Relaxed structures: P-3m1 Sc2C(0001) on P-6c2 BaTiSi3O9(0001)

8 cells of Sc2C(0001) on 2 of BaTiSi3O9(0001), with [11-20] along [11-20]; the film is strained by −0.2% and −0.2% in the plane and +0.3% along its normal. The learned potential PET-MAD placed the film on the substrate, for up to three pairs of terminations. DFT then relaxed up to 6 Å on each side of the interface, with the rest of the substrate held and the rest of the film rigid, and the same atoms of each slab alone.

The interface (8 Ba, 24 C, 72 O, 48 Sc, 24 Si and 8 Ti atoms), relaxed in r2SCAN+rVV10:
184
Lattice="6.6303 0 0 0 11.4841 0 0 0 48" pbc="T T F"
O 3.287 9.592 6.846
O 6.511 2.586 6.943
O 5.566 5.208 7.13
Ti 6.35 3.944 8.05
Ba 0.018 0.508 8.109
Ba 3.499 5.801 8.135
Ti 3.304 9.646 8.489
O 0.952 5.213 9.102
O 4.8 3.751 9.2
O 4.162 8.155 9.242
O 1.562 9.628 9.196
O 4.174 11.181 9.162
O 0.729 2.524 9.403
Si 0.567 5.941 10.478
O 5.629 6.492 10.511
Si 3.819 0.321 10.631
O 2.272 0.823 10.636
O 1.503 7.313 10.554
Si 4.982 7.986 10.639
Si 1.152 8.904 10.596
Si 1.607 2.352 10.704
Si 4.476 3.18 10.66
O 6.168 9.096 10.709
O 4.835 1.585 10.776
O 2.867 3.378 10.846
O 0.883 5.139 11.845
O 5.099 3.976 11.897
O 4.054 8.08 11.938
O 1.754 9.635 11.89
O 4.175 10.841 11.86
O 0.744 2.346 12.06
Ba 0 0 13.037
Ti 0 3.828 13.037
Ba 3.315 5.742 13.037
Ti 3.315 9.57 13.037
O 5.883 2.409 14.141
O 1.603 3.89 14.141
O 5.775 5.185 14.141
O 2.568 8.151 14.141
O 4.918 9.633 14.141
O 2.46 10.927 14.141
Si 2.817 0.252 15.483
O 4.362 0.796 15.483
O 1.823 1.566 15.483
Si 5.003 2.313 15.483
Si 2.125 3.176 15.483
O 3.76 3.38 15.483
Si 6.132 5.994 15.483
O 1.047 6.538 15.483
O 5.138 7.308 15.483
Si 1.688 8.056 15.483
Si 5.44 8.918 15.483
O 0.445 9.122 15.483
O 5.883 2.409 16.825
O 1.603 3.89 16.825
O 5.775 5.185 16.825
O 2.568 8.151 16.825
O 4.918 9.633 16.825
O 2.46 10.927 16.825
Ba 0 0 17.929
Ti 0 3.828 17.929
Ba 3.315 5.742 17.929
Ti 3.315 9.57 17.929
O 0.747 2.409 19.033
O 5.028 3.89 19.033
O 0.855 5.185 19.033
O 4.062 8.151 19.033
O 1.713 9.633 19.033
O 4.171 10.927 19.033
Si 3.813 0.252 20.375
O 2.268 0.796 20.375
O 4.807 1.566 20.375
Si 1.627 2.313 20.375
Si 4.505 3.176 20.375
O 2.871 3.38 20.375
Si 0.498 5.994 20.375
O 5.583 6.538 20.375
O 1.492 7.308 20.375
Si 4.942 8.056 20.375
Si 1.19 8.918 20.375
O 6.186 9.122 20.375
O 0.761 2.434 21.733
O 5.026 3.891 21.723
O 0.897 5.192 21.696
O 4.01 8.094 21.675
O 1.698 9.635 21.729
O 4.14 10.922 21.736
Ti 6.623 3.912 22.805
Ba 3.348 5.748 22.84
Ti 3.302 9.464 22.787
Ba 0.007 0.052 22.919
O 5.021 9.376 23.772
O 5.879 5.339 23.883
O 2.51 8.072 23.93
O 1.606 4.085 23.953
O 5.989 2.61 24.051
O 2.628 10.647 24.11
O 2.056 1.521 24.506
Si 2.103 3.054 25.043
Si 3.051 0.344 25.071
O 4.593 0.892 25.127
Si 5.417 8.775 25.185
O 3.686 3.434 25.345
Si 5.133 2.525 25.436
Si 6.233 5.788 25.421
Si 1.808 8.178 25.41
O 0.389 9.12 25.396
O 5.172 7.162 25.501
O 1.11 6.601 25.574
O 1.463 3.043 26.538
O 4.74 9.46 26.477
O 2.756 0.077 26.638
Sc 6.404 3.869 27.719
Sc 3.023 3.876 27.812
Sc 1.413 6.812 27.825
Sc 4.72 6.855 27.762
Sc 3.067 9.711 27.784
Sc 4.626 1.013 27.86
Sc 1.42 1.124 27.878
Sc 6.319 9.699 27.877
C 4.707 4.911 28.906
C 6.367 7.777 28.926
C 3.046 2.033 29.048
C 6.331 2.016 29.039
C 1.413 4.897 28.967
C 3.075 7.758 29.003
C 1.367 10.643 29.055
C 4.691 10.655 29.111
Sc 4.714 3.014 30.248
Sc 3.075 5.839 30.22
Sc 6.358 5.833 30.198
Sc 3.027 0.103 30.337
Sc 6.359 0.13 30.29
Sc 1.372 3.007 30.308
Sc 1.408 8.724 30.253
Sc 4.696 8.712 30.294
Sc 3.054 2.018 33.261
Sc 6.369 2.018 33.261
Sc 1.396 4.889 33.261
Sc 4.711 4.889 33.261
Sc 3.054 7.76 33.261
Sc 6.369 7.76 33.261
Sc 1.396 10.631 33.261
Sc 4.711 10.631 33.261
C 3.054 0.105 34.498
C 6.369 0.105 34.498
C 1.396 2.976 34.498
C 4.711 2.976 34.498
C 3.054 5.847 34.498
C 6.369 5.847 34.498
C 1.396 8.718 34.498
C 4.711 8.718 34.498
Sc 1.395 1.062 35.734
Sc 4.71 1.062 35.734
Sc 3.052 3.933 35.734
Sc 6.367 3.933 35.734
Sc 1.395 6.804 35.734
Sc 4.71 6.804 35.734
Sc 3.052 9.675 35.734
Sc 6.367 9.675 35.734
Sc 3.066 2.023 38.759
Sc 6.381 2.023 38.759
Sc 1.408 4.894 38.759
Sc 4.723 4.894 38.759
Sc 3.066 7.765 38.759
Sc 6.381 7.765 38.759
Sc 1.408 10.636 38.759
Sc 4.723 10.636 38.759
C 3.064 0.113 40.03
C 6.379 0.113 40.03
C 1.406 2.984 40.03
C 4.722 2.984 40.03
C 3.064 5.855 40.03
C 6.379 5.855 40.03
C 1.406 8.726 40.03
C 4.722 8.726 40.03
Sc 1.405 1.068 41.196
Sc 4.721 1.068 41.196
Sc 3.063 3.939 41.196
Sc 6.378 3.939 41.196
Sc 1.405 6.81 41.196
Sc 4.721 6.81 41.196
Sc 3.063 9.681 41.196
Sc 6.378 9.681 41.196

The slab of P-6c2 BaTiSi3O9(0001) alone (8 Ba, 72 O, 24 Si and 8 Ti atoms), relaxed in r2SCAN+rVV10:
112
Lattice="6.6303 0 0 0 11.4841 0 0 0 33.6" pbc="T T F"
O 3.287 9.592 7.181
O 6.511 2.586 7.278
O 5.566 5.208 7.464
Ba 0.018 0.508 8.444
Ti 6.35 3.944 8.384
Ba 3.499 5.801 8.47
Ti 3.304 9.646 8.824
O 0.952 5.213 9.436
O 4.8 3.751 9.535
O 1.562 9.628 9.53
O 4.174 11.181 9.497
O 4.162 8.155 9.576
O 0.729 2.524 9.738
Si 0.567 5.941 10.812
O 5.629 6.492 10.845
O 1.503 7.313 10.889
Si 1.152 8.904 10.931
Si 3.819 0.321 10.965
O 2.272 0.823 10.97
Si 1.607 2.352 11.039
Si 4.476 3.18 10.994
Si 4.982 7.986 10.973
O 6.168 9.096 11.044
O 4.835 1.585 11.11
O 2.867 3.378 11.18
O 5.099 3.976 12.232
O 0.883 5.139 12.179
O 1.754 9.635 12.224
O 4.175 10.841 12.194
O 4.054 8.08 12.273
O 0.744 2.346 12.394
Ba 0 0 13.372
Ti 0 3.828 13.372
Ba 3.315 5.742 13.372
Ti 3.315 9.57 13.372
O 5.883 2.409 14.476
O 1.603 3.89 14.476
O 5.775 5.185 14.476
O 2.568 8.151 14.476
O 4.918 9.633 14.476
O 2.46 10.927 14.476
Si 2.817 0.252 15.818
O 4.362 0.796 15.818
O 1.823 1.566 15.818
Si 5.003 2.313 15.818
Si 2.125 3.176 15.818
O 3.76 3.38 15.818
Si 6.132 5.994 15.818
O 1.047 6.538 15.818
O 5.138 7.308 15.818
Si 1.688 8.056 15.818
Si 5.44 8.918 15.818
O 0.445 9.122 15.818
O 5.883 2.409 17.16
O 1.603 3.89 17.16
O 5.775 5.185 17.16
O 2.568 8.151 17.16
O 4.918 9.633 17.16
O 2.46 10.927 17.16
Ba 0 0 18.264
Ti 0 3.828 18.264
Ba 3.315 5.742 18.264
Ti 3.315 9.57 18.264
O 0.747 2.409 19.368
O 5.028 3.89 19.368
O 0.855 5.185 19.368
O 4.062 8.151 19.368
O 1.713 9.633 19.368
O 4.171 10.927 19.368
Si 3.813 0.252 20.71
O 2.268 0.796 20.71
O 4.807 1.566 20.71
Si 1.627 2.313 20.71
Si 4.505 3.176 20.71
O 2.871 3.38 20.71
Si 0.498 5.994 20.71
O 5.583 6.538 20.71
O 1.492 7.308 20.71
Si 4.942 8.056 20.71
Si 1.19 8.918 20.71
O 6.186 9.122 20.71
O 0.676 2.35 22.017
O 0.935 5.135 21.995
O 4.028 8.143 22.049
O 1.755 9.7 21.983
O 4.238 10.917 22.04
O 5.031 3.896 22.081
Ti 0.07 3.868 23.018
Ti 3.323 9.611 23.168
Ba 0.011 11.263 23.213
Ba 3.472 5.971 23.649
O 2.572 11.375 24.042
O 1.717 3.592 24.054
O 6.277 5.269 24.232
O 2.126 8.72 24.265
O 4.828 9.121 24.363
O 5.654 2.466 24.488
Si 4.443 2.274 25.43
Si 2.491 0.211 25.615
Si 1.747 3.235 25.61
Si 0.231 5.851 25.645
O 1.514 6.853 25.782
Si 5.137 8.356 25.823
O 1.559 1.607 25.903
O 3.432 3.429 25.893
Si 1.848 8.662 25.885
O 4.035 0.835 25.977
O 5.478 6.7 26.013
O 0.057 8.921 26.164
O 0.818 4.381 26.356
O 3.566 8.35 26.429
O 2.044 10.366 26.384

The strained slab of P-3m1 Sc2C(0001) alone (24 C and 48 Sc atoms), relaxed in r2SCAN+rVV10:
72
Lattice="6.6303 0 0 0 11.4841 0 0 0 26.88" pbc="T T F"
Sc 1.674 0.919 6.77
Sc 4.989 0.919 6.77
Sc 0.016 3.791 6.77
Sc 3.331 3.79 6.77
Sc 1.674 6.662 6.77
Sc 4.989 6.661 6.77
Sc 0.016 9.532 6.77
Sc 3.331 9.532 6.77
C 0.017 1.874 7.867
C 3.333 1.874 7.867
C 1.675 4.745 7.867
C 4.99 4.745 7.867
C 0.018 7.616 7.867
C 3.333 7.616 7.867
C 1.675 10.487 7.867
C 4.99 10.487 7.867
Sc 1.679 2.831 9.201
Sc 4.994 2.831 9.201
Sc 0.021 5.702 9.201
Sc 3.337 5.702 9.201
Sc 1.679 8.573 9.201
Sc 4.994 8.573 9.201
Sc 0.021 11.444 9.201
Sc 3.337 11.444 9.201
Sc 0.104 1.824 12.174
Sc 3.419 1.824 12.174
Sc 1.761 4.695 12.174
Sc 5.076 4.695 12.174
Sc 0.104 7.566 12.174
Sc 3.419 7.566 12.174
Sc 1.761 10.437 12.174
Sc 5.076 10.437 12.174
C 1.761 2.783 13.411
C 5.076 2.783 13.411
C 0.104 5.654 13.411
C 3.419 5.654 13.411
C 1.761 8.525 13.411
C 5.076 8.525 13.411
C 0.104 11.396 13.411
C 3.419 11.396 13.411
Sc 1.76 0.868 14.647
Sc 5.075 0.868 14.647
Sc 0.102 3.739 14.647
Sc 3.417 3.739 14.647
Sc 1.76 6.61 14.647
Sc 5.075 6.61 14.647
Sc 0.102 9.481 14.647
Sc 3.417 9.481 14.647
Sc 0.116 1.829 17.672
Sc 3.431 1.829 17.672
Sc 1.774 4.7 17.672
Sc 5.089 4.7 17.672
Sc 0.116 7.572 17.672
Sc 3.431 7.572 17.672
Sc 1.774 10.443 17.672
Sc 5.089 10.443 17.672
C 1.772 2.79 18.943
C 5.087 2.79 18.943
C 0.114 5.661 18.943
C 3.429 5.661 18.943
C 1.772 8.532 18.943
C 5.087 8.532 18.943
C 0.114 11.403 18.943
C 3.429 11.403 18.943
Sc 1.77 0.874 20.109
Sc 5.086 0.874 20.109
Sc 0.113 3.745 20.109
Sc 3.428 3.745 20.109
Sc 1.77 6.616 20.109
Sc 5.086 6.616 20.109
Sc 0.113 9.488 20.109
Sc 3.428 9.488 20.109
